Relaxed surfaces of Ag2ZnGeTe4 (I-4)

Miller indices refer to the conventional cell with roughly a = 6.4 Å, c = 11.9 Å. A slab's termination, or an adsorbate's site, needn't be the most stable one. Unless it was free, the lattice is the bulk crystal's, which may come from another functional.

A (101) slab (6 Ag, 3 Ge, 12 Te and 3 Zn atoms), relaxed in r2SCAN+rVV10 with the first 10 atoms held:
24
Lattice="6.3172 0 0 -3.1586 6.7868 0 0 0 30.3712" pbc="T T F"
Ag 3.159 2.658 11.988
Te 4.759 0.529 12.791
Zn 0 5.317 13.386
Te 1.457 3.251 14.109
Ge 0 1.188 14.784
Te -1.601 5.959 15.37
Ag 3.159 3.847 16.182
Te 4.86 1.801 16.866
Ag 0 6.505 17.58
Te 1.601 4.375 18.383
Te -1.557 3.403 7.276
Te 1.443 6.021 8.278
Zn 3.504 1.559 8.517
Ge -0.032 4.088 9.184
Te 1.423 2.016 9.953
Ag 2.961 6.606 10.447
Te -1.462 4.756 11.298
Zn -0.027 2.403 18.968
Te 1.45 0.303 19.687
Ge 3.136 5.037 20.39
Te 4.587 2.909 20.948
Ag 3.479 0.347 21.44
Ag 0.132 4.306 22.146
Te 2.24 5.739 22.747

A (110) slab (12 Ag, 6 Ge, 24 Te and 6 Zn atoms), relaxed in r2SCAN+rVV10 with the first 24 atoms held:
48
Lattice="8.9339 0 0 0 12.014 0 0 0 27.8009" pbc="T T F"
Te 6.629 4.515 11.565
Te 2.162 10.522 11.565
Zn 0 0 11.667
Ag 4.467 0 11.667
Ag 0 6.007 11.667
Zn 4.467 6.007 11.667
Te 2.305 4.515 11.769
Te 6.772 10.522 11.769
Te 0.102 1.492 13.829
Te 4.569 7.499 13.829
Ge 2.233 3.003 13.9
Ag 6.7 3.003 13.9
Ag 2.233 9.01 13.9
Ge 6.7 9.01 13.9
Te 4.365 1.492 13.972
Te 8.832 7.499 13.972
Te 2.162 4.515 16.032
Te 6.629 10.522 16.032
Ag 0 0 16.134
Zn 4.467 0 16.134
Zn 0 6.007 16.134
Ag 4.467 6.007 16.134
Te 6.772 4.515 16.236
Te 2.305 10.522 16.236
Te 2.815 10.301 7.224
Te 6.718 4.224 7.28
Ag 1.02 0.006 8.01
Zn 8.24 5.835 8.319
Te 4.815 1.028 9.034
Te 4.186 7.107 9.286
Ge 2.451 9.055 9.382
Ge 6.572 2.864 9.485
Te 0.048 7.844 9.534
Te 0.027 1.73 9.707
Ag 6.309 8.559 9.96
Ag 2.823 2.364 10.177
Ag 6.111 8.371 17.624
Ag 2.625 2.552 17.841
Te 8.907 7.737 18.094
Te 8.886 1.837 18.266
Ge 2.362 8.871 18.316
Ge 6.483 3.048 18.419
Te 4.748 1.1 18.515
Te 4.119 7.035 18.767
Zn 0.694 11.842 19.482
Ag 7.914 6.013 19.79
Te 2.216 10.231 20.521
Te 6.119 4.294 20.577

A (101) slab (12 Ag, 6 Ge, 24 Te and 6 Zn atoms), relaxed in r2SCAN+rVV10 with the first 22 atoms held:
48
Lattice="6.3172 0 0 0 13.5736 0 0 0 31.1741" pbc="T T F"
Te 4.86 1.801 12.078
Te 1.702 8.588 12.078
Ag 0 6.505 12.791
Ag 3.159 13.292 12.791
Te 1.601 4.375 13.594
Te 4.759 11.162 13.594
Zn 0 2.377 14.189
Zn 3.159 9.164 14.189
Te 1.457 0.311 14.912
Te 4.615 7.098 14.912
Ge 3.159 5.035 15.587
Ge 0 11.822 15.587
Te 4.716 3.019 16.173
Te 1.558 9.806 16.173
Ag 3.159 0.907 16.985
Ag 0 7.693 16.985
Te 1.702 5.648 17.669
Te 4.86 12.435 17.669
Ag 0 3.565 18.383
Ag 3.159 10.352 18.383
Te 1.601 1.435 19.186
Te 4.759 8.222 19.186
Te 5.032 0.249 8.005
Te 1.708 7.271 7.983
Ag 3.583 2.267 8.908
Te 4.732 9.788 9.036
Te 1.143 3.288 9.052
Zn 3.606 12.071 9.293
Zn 0.274 5.785 9.398
Ge 3.135 7.981 9.991
Ge 0.088 1.093 10.07
Te 1.543 12.56 10.71
Te 4.503 5.876 10.774
Ag 2.896 3.609 11.276
Ag 6.114 10.434 11.311
Zn 3.108 6.313 19.862
Zn 6.293 13.041 19.855
Te 4.63 4.21 20.445
Te 1.368 10.901 20.417
Ge 3.189 2.136 21.163
Ge 6.261 8.823 21.272
Te 4.533 13.533 21.756
Te 1.64 6.95 21.891
Ag 0.449 4.477 22.061
Ag 3.401 10.871 22.141
Ag 0.066 1.53 22.773
Te 2.203 2.879 23.438
Te 5.14 9.385 23.446

A (103) slab (8 Ag, 4 Ge, 16 Te and 4 Zn atoms), relaxed in r2SCAN+rVV10 with the first 12 atoms held:
32
Lattice="6.3172 0 0 -3.1586 11.2194 0 0 0 27.4869" pbc="T T F"
Te -1.558 5.794 11.466
Ag 3.159 8.041 11.831
Te -1.457 10.202 12.25
Ag 0 1.097 12.677
Te 1.558 3.333 13.026
Ge 0 5.373 13.522
Te 1.457 7.498 13.965
Zn 0 9.649 14.368
Te 4.759 0.458 14.848
Ag 3.159 2.705 15.213
Te 4.86 4.866 15.633
Ag 3.159 6.981 16.059
Te 4.039 6.269 7.382
Te -1.325 10.742 7.943
Zn 3.587 8.591 8.397
Te 2.065 4.59 8.496
Ag -0.11 6.149 9.129
Ag 0.144 1.106 9.183
Te 1.403 8.457 9.744
Ge 0.059 10.642 10.184
Te 4.41 1.699 10.692
Zn 2.904 4.037 10.897
Te -1.648 9.279 16.349
Ge -0.008 0.113 16.945
Te 1.478 2.218 17.316
Zn -0.005 4.288 17.841
Ag 0.44 9.015 18.051
Te 1.424 6.459 18.24
Ag 3.679 1.773 18.814
Ge 3.934 6.616 18.926
Te 2.071 10.825 19.206
Te 4.565 4.187 19.734

A (213) slab (10 Ag, 5 Ge, 20 Te and 5 Zn atoms), relaxed in r2SCAN+rVV10 with the first 15 atoms held:
40
Lattice="7.4858 0 0 2.6655 13.872 0 0 0 25.6886" pbc="T T F"
Te 6.078 9.584 10.848
Ag 5.898 0.305 11.24
Te 2.248 11.673 11.563
Zn 2.155 2.463 11.817
Te 3.291 0.123 12.197
Ge 5.898 4.62 12.394
Te 7.153 2.343 12.659
Ag 2.155 6.778 12.971
Te 3.413 4.342 13.157
Ag 5.898 8.936 13.548
Te 7.068 6.432 13.872
Zn 2.155 11.093 14.126
Te 3.291 8.754 14.506
Ge 5.898 13.251 14.703
Te 7.153 10.973 14.968
Ge 1.168 1.11 7.342
Te 8.658 10.399 7.559
Te 4.853 12.571 7.834
Zn 7.399 12.623 7.895
Te 6.218 0.768 8.483
Ag 4.764 2.921 8.959
Te 2.116 2.836 9.221
Ag 1.073 5.291 9.483
Te 5.87 5.253 9.818
Ge 8.575 9.876 10.023
Zn 4.811 7.56 10.085
Te 2.278 7.549 10.306
Ag 4.805 12.092 10.537
Ag 6.63 1.689 15.283
Te 3.363 13.085 15.4
Ag 3.003 3.47 15.806
Te 4.235 1.042 16.396
Zn 6.902 5.555 16.379
Ge 3.103 7.702 16.938
Te 8.027 3.321 16.964
Ag 6.412 9.522 17.124
Te 4.355 5.434 17.223
Ag 4.002 11.252 17.189
Te 8.124 7.466 17.764
Te 4.251 9.164 18.759
